Relaxed structures from a DFT study of a single Cu adatom at a close-packed step, with Ge in every second site of its edge, of Cu(100)

They can include metastable forms and reference structures, such as a clean host or a free molecule. Learned potentials proposed many of the starting structures, and made any amorphous part.

A clean slab (Cu78Ge2), relaxed in r2SCAN+rVV10 with the first 40 atoms held:
80
Lattice="10.0709 0 0 1.2589 11.4688 0 0 0 22.9" pbc="T T F"
Cu 1.259 7.6 2
Cu 3.777 7.6 2
Cu 6.294 7.6 2
Cu 8.812 7.6 2
Cu 1.259 10.087 2.391
Cu 3.777 10.087 2.391
Cu 6.294 10.087 2.391
Cu 8.812 10.087 2.391
Cu 2.518 1.105 2.782
Cu 5.035 1.105 2.782
Cu 7.553 1.105 2.782
Cu 10.071 1.105 2.782
Cu 2.518 3.593 3.172
Cu 5.035 3.593 3.172
Cu 7.553 3.593 3.172
Cu 10.071 3.593 3.172
Cu 2.518 6.08 3.563
Cu 5.035 6.08 3.563
Cu 7.553 6.08 3.563
Cu 10.071 6.08 3.563
Cu 2.518 8.567 3.954
Cu 5.035 8.567 3.954
Cu 7.553 8.567 3.954
Cu 10.071 8.567 3.954
Cu 2.518 11.054 4.345
Cu 5.035 11.054 4.345
Cu 7.553 11.054 4.345
Cu 10.071 11.054 4.345
Cu 1.259 2.073 4.736
Cu 3.777 2.073 4.736
Cu 6.294 2.073 4.736
Cu 8.812 2.073 4.736
Cu 1.259 4.56 5.127
Cu 3.777 4.56 5.127
Cu 6.294 4.56 5.127
Cu 8.812 4.56 5.127
Cu 1.259 7.047 5.517
Cu 3.777 7.047 5.517
Cu 6.294 7.047 5.517
Cu 8.812 7.047 5.517
Cu 1.259 9.544 5.921
Cu 3.778 9.539 5.924
Cu 6.294 9.544 5.921
Cu 8.813 9.539 5.924
Cu 2.519 0.534 6.323
Cu 5.036 0.528 6.33
Cu 7.554 0.534 6.323
Cu 10.071 0.528 6.33
Cu 2.519 3.023 6.7
Cu 5.036 3.022 6.698
Cu 7.554 3.023 6.7
Cu 10.072 3.022 6.698
Cu 2.521 5.515 7.087
Cu 5.034 5.515 7.087
Cu 7.557 5.515 7.087
Cu 10.069 5.515 7.087
Cu 2.511 8.007 7.454
Cu 5.041 8.008 7.454
Cu 7.546 8.007 7.454
Cu 10.076 8.008 7.454
Cu 2.518 10.525 7.938
Cu 5.033 10.53 7.937
Cu 7.554 10.525 7.938
Cu 10.069 10.53 7.937
Cu 1.259 1.527 8.231
Cu 3.778 1.538 8.234
Cu 6.294 1.527 8.231
Cu 8.814 1.538 8.234
Cu 1.26 3.99 8.607
Cu 3.778 4.018 8.61
Cu 6.295 3.99 8.607
Cu 8.813 4.018 8.61
Cu 1.259 6.443 8.982
Cu 6.295 6.443 8.982
Cu 3.777 6.506 9.007
Cu 8.813 6.506 9.007
Cu 1.256 8.918 9.383
Cu 6.292 8.918 9.383
Ge 3.775 8.983 9.458
Ge 8.811 8.983 9.458

A clean slab (Cu78Ge2), relaxed in PBEsol with the first 40 atoms held:
80
Lattice="10.08 0 0 1.26 11.4791 0 0 0 22.9206" pbc="T T F"
Cu 1.26 7.607 2.002
Cu 3.78 7.607 2.002
Cu 6.3 7.607 2.002
Cu 8.82 7.607 2.002
Cu 1.26 10.096 2.393
Cu 3.78 10.096 2.393
Cu 6.3 10.096 2.393
Cu 8.82 10.096 2.393
Cu 2.52 1.106 2.784
Cu 5.04 1.106 2.784
Cu 7.56 1.106 2.784
Cu 10.08 1.106 2.784
Cu 2.52 3.596 3.175
Cu 5.04 3.596 3.175
Cu 7.56 3.596 3.175
Cu 10.08 3.596 3.175
Cu 2.52 6.085 3.566
Cu 5.04 6.085 3.566
Cu 7.56 6.085 3.566
Cu 10.08 6.085 3.566
Cu 2.52 8.575 3.958
Cu 5.04 8.575 3.958
Cu 7.56 8.575 3.958
Cu 10.08 8.575 3.958
Cu 2.52 11.064 4.349
Cu 5.04 11.064 4.349
Cu 7.56 11.064 4.349
Cu 10.08 11.064 4.349
Cu 1.26 2.075 4.74
Cu 3.78 2.075 4.74
Cu 6.3 2.075 4.74
Cu 8.82 2.075 4.74
Cu 1.26 4.564 5.131
Cu 3.78 4.564 5.131
Cu 6.3 4.564 5.131
Cu 8.82 4.564 5.131
Cu 1.26 7.053 5.522
Cu 3.78 7.053 5.522
Cu 6.3 7.053 5.522
Cu 8.82 7.053 5.522
Cu 3.781 9.548 5.929
Cu 8.821 9.548 5.929
Cu 1.26 9.554 5.925
Cu 6.3 9.554 5.925
Cu 2.521 0.534 6.327
Cu 5.04 0.53 6.332
Cu 7.561 0.534 6.327
Cu 10.08 0.53 6.332
Cu 2.521 3.027 6.702
Cu 5.04 3.027 6.701
Cu 7.561 3.027 6.702
Cu 10.08 3.027 6.701
Cu 2.523 5.52 7.09
Cu 5.038 5.521 7.09
Cu 7.563 5.52 7.09
Cu 10.078 5.521 7.09
Cu 2.514 8.014 7.455
Cu 5.045 8.015 7.455
Cu 7.553 8.014 7.455
Cu 10.085 8.015 7.455
Cu 2.52 10.537 7.942
Cu 5.038 10.542 7.942
Cu 7.56 10.537 7.942
Cu 10.078 10.542 7.942
Cu 1.26 1.531 8.23
Cu 3.781 1.541 8.233
Cu 6.3 1.531 8.23
Cu 8.821 1.541 8.233
Cu 1.261 3.997 8.606
Cu 3.781 4.021 8.61
Cu 6.301 3.997 8.606
Cu 8.821 4.021 8.61
Cu 1.26 6.455 8.984
Cu 3.78 6.511 9.005
Cu 6.3 6.455 8.984
Cu 8.82 6.511 9.005
Cu 1.258 8.927 9.378
Cu 6.298 8.927 9.378
Ge 3.779 8.989 9.457
Ge 8.819 8.989 9.457

A clean slab (Cu78Ge2), relaxed in RPBE with the first 40 atoms held:
80
Lattice="10.3891 0 0 1.2986 11.8312 0 0 0 23.6236" pbc="T T F"
Cu 1.299 7.84 2.063
Cu 3.896 7.84 2.063
Cu 6.493 7.84 2.063
Cu 9.091 7.84 2.063
Cu 1.299 10.406 2.466
Cu 3.896 10.406 2.466
Cu 6.493 10.406 2.466
Cu 9.091 10.406 2.466
Cu 2.597 1.14 2.87
Cu 5.194 1.14 2.87
Cu 7.792 1.14 2.87
Cu 10.389 1.14 2.87
Cu 2.597 3.706 3.273
Cu 5.194 3.706 3.273
Cu 7.792 3.706 3.273
Cu 10.389 3.706 3.273
Cu 2.597 6.272 3.676
Cu 5.194 6.272 3.676
Cu 7.792 6.272 3.676
Cu 10.389 6.272 3.676
Cu 2.597 8.838 4.079
Cu 5.194 8.838 4.079
Cu 7.792 8.838 4.079
Cu 10.389 8.838 4.079
Cu 2.597 11.403 4.482
Cu 5.194 11.403 4.482
Cu 7.792 11.403 4.482
Cu 10.389 11.403 4.482
Cu 1.299 2.138 4.886
Cu 3.896 2.138 4.886
Cu 6.493 2.138 4.886
Cu 9.091 2.138 4.886
Cu 1.299 4.704 5.289
Cu 3.896 4.704 5.289
Cu 6.493 4.704 5.289
Cu 9.091 4.704 5.289
Cu 1.299 7.27 5.692
Cu 3.896 7.27 5.692
Cu 6.493 7.27 5.692
Cu 9.091 7.27 5.692
Cu 1.298 9.843 6.101
Cu 3.897 9.837 6.106
Cu 6.493 9.843 6.101
Cu 9.092 9.837 6.106
Cu 2.599 0.547 6.519
Cu 5.194 0.54 6.526
Cu 7.793 0.547 6.519
Cu 10.389 0.54 6.526
Cu 2.599 3.12 6.905
Cu 5.194 3.12 6.904
Cu 7.793 3.12 6.905
Cu 10.389 3.12 6.904
Cu 2.6 5.691 7.307
Cu 5.193 5.691 7.307
Cu 7.795 5.691 7.307
Cu 10.387 5.691 7.307
Cu 2.591 8.262 7.686
Cu 5.2 8.263 7.687
Cu 7.785 8.262 7.686
Cu 10.394 8.263 7.687
Cu 2.601 10.857 8.182
Cu 5.19 10.861 8.182
Cu 7.795 10.857 8.182
Cu 10.385 10.861 8.182
Cu 1.299 1.58 8.473
Cu 3.897 1.591 8.478
Cu 6.493 1.58 8.473
Cu 9.092 1.591 8.478
Cu 1.299 4.12 8.866
Cu 6.493 4.12 8.866
Cu 3.897 4.15 8.871
Cu 9.091 4.15 8.871
Cu 1.299 6.651 9.256
Cu 3.896 6.722 9.281
Cu 6.493 6.651 9.256
Cu 9.09 6.722 9.281
Cu 1.297 9.206 9.666
Cu 6.492 9.206 9.666
Ge 3.896 9.27 9.739
Ge 9.09 9.27 9.739
